Relaxed structures: Pt(001) on Li2O(110) (antifluorite structure)

The metal film is strained to fit the substrate, and the learned potential PET-MAD placed it. DFT then relaxed the substrate's upper half and the film's two nearest planes, with the rest of the film rigid.

The strained film alone (24 Pt atoms), relaxed in r2SCAN+rVV10:
24
Lattice="3.2258 4.5619 0 -6.4515 4.5619 0 0 0 27.4398" pbc="T T F"
Pt -3.255 4.516 15.563
Pt -1.645 6.798 15.566
Pt -2.139 2.026 15.864
Pt -0.53 4.306 15.864
Pt -5.976 4.73 15.866
Pt -4.36 7.011 15.868
Pt -0.03 2.235 17.719
Pt 1.583 4.516 17.72
Pt -2.181 3.753 17.951
Pt -4.33 5.276 17.952
Pt -0.569 6.033 17.954
Pt -2.718 7.559 17.954
Pt -1.913 1.853 19.906
Pt -4.063 3.374 19.906
Pt -0.3 4.134 19.906
Pt -6.214 4.894 19.906
Pt -2.451 5.655 19.906
Pt -4.601 7.175 19.906
Pt -0.031 2.234 21.869
Pt -2.182 3.754 21.869
Pt 1.582 4.514 21.869
Pt -4.332 5.275 21.869
Pt -0.569 6.035 21.869
Pt -2.719 7.556 21.869

The substrate's slab alone (36 Li and 18 O atoms), relaxed in r2SCAN+rVV10:
54
Lattice="3.2258 4.5619 0 -6.4515 4.5619 0 0 0 27.4398" pbc="T T F"
Li -4.839 3.53 5.501
Li -1.613 3.53 5.501
Li 1.613 3.53 5.501
Li -4.838 5.588 5.5
Li -1.612 5.588 5.5
Li 1.613 5.588 5.5
O -3.225 4.559 5.582
O 0.001 4.559 5.582
O -3.225 9.121 5.582
Li 0 1.14 7.096
O -1.613 2.279 7.055
Li -3.227 3.417 7.095
Li -0.001 3.417 7.095
Li -3.225 5.702 7.096
Li 0 5.702 7.096
O -4.839 6.841 7.055
O -1.613 6.841 7.055
Li -3.227 7.979 7.095
O 0 0 8.714
Li -1.613 1.141 8.714
Li -4.839 3.421 8.714
Li -1.613 3.421 8.714
Li 1.613 3.421 8.714
O -3.226 4.562 8.714
O 0 4.562 8.714
Li -4.839 5.702 8.714
Li -1.613 5.702 8.714
Li 0 1.143 10.324
O -1.613 2.281 10.305
O 1.613 2.281 10.305
Li -3.226 3.419 10.324
Li 0 3.419 10.324
Li -3.226 5.705 10.324
Li 0 5.705 10.324
O -1.613 6.843 10.305
Li -3.226 7.981 10.324
Li -4.839 3.426 11.93
Li -1.613 3.426 11.93
Li 1.613 3.426 11.93
Li -4.839 5.699 11.929
Li -1.613 5.699 11.929
Li 1.613 5.699 11.929
O 0 0 11.982
O -3.226 4.562 11.982
O 0 4.562 11.982
O -1.613 2.281 13.447
O 1.613 2.281 13.447
O -1.613 6.843 13.447
Li 0 1.247 13.52
Li -3.226 3.316 13.52
Li 0 3.316 13.52
Li -3.226 5.809 13.52
Li 0 5.809 13.52
Li -3.226 7.878 13.52

The strained film alone (24 Pt atoms), relaxed in r2SCAN+rVV10:
24
Lattice="3.2258 4.5619 0 -6.4515 4.5619 0 0 0 27.4398" pbc="T T F"
Pt 0.405 2.588 15.703
Pt -1.745 4.109 15.703
Pt 2.018 4.869 15.703
Pt -3.896 5.629 15.703
Pt -0.132 6.389 15.703
Pt -2.283 7.91 15.703
Pt -1.476 2.209 17.684
Pt -3.626 3.729 17.684
Pt 0.137 4.489 17.684
Pt -5.777 5.25 17.684
Pt -2.013 6.01 17.684
Pt -4.164 7.531 17.684
Pt 0.407 2.59 19.685
Pt -1.743 4.111 19.685
Pt 2.02 4.871 19.685
Pt -3.894 5.631 19.685
Pt -0.13 6.392 19.685
Pt -2.281 7.912 19.685
Pt -1.474 2.21 21.648
Pt -3.625 3.731 21.648
Pt 0.138 4.491 21.648
Pt -5.775 5.251 21.648
Pt -2.012 6.012 21.648
Pt -4.163 7.532 21.648
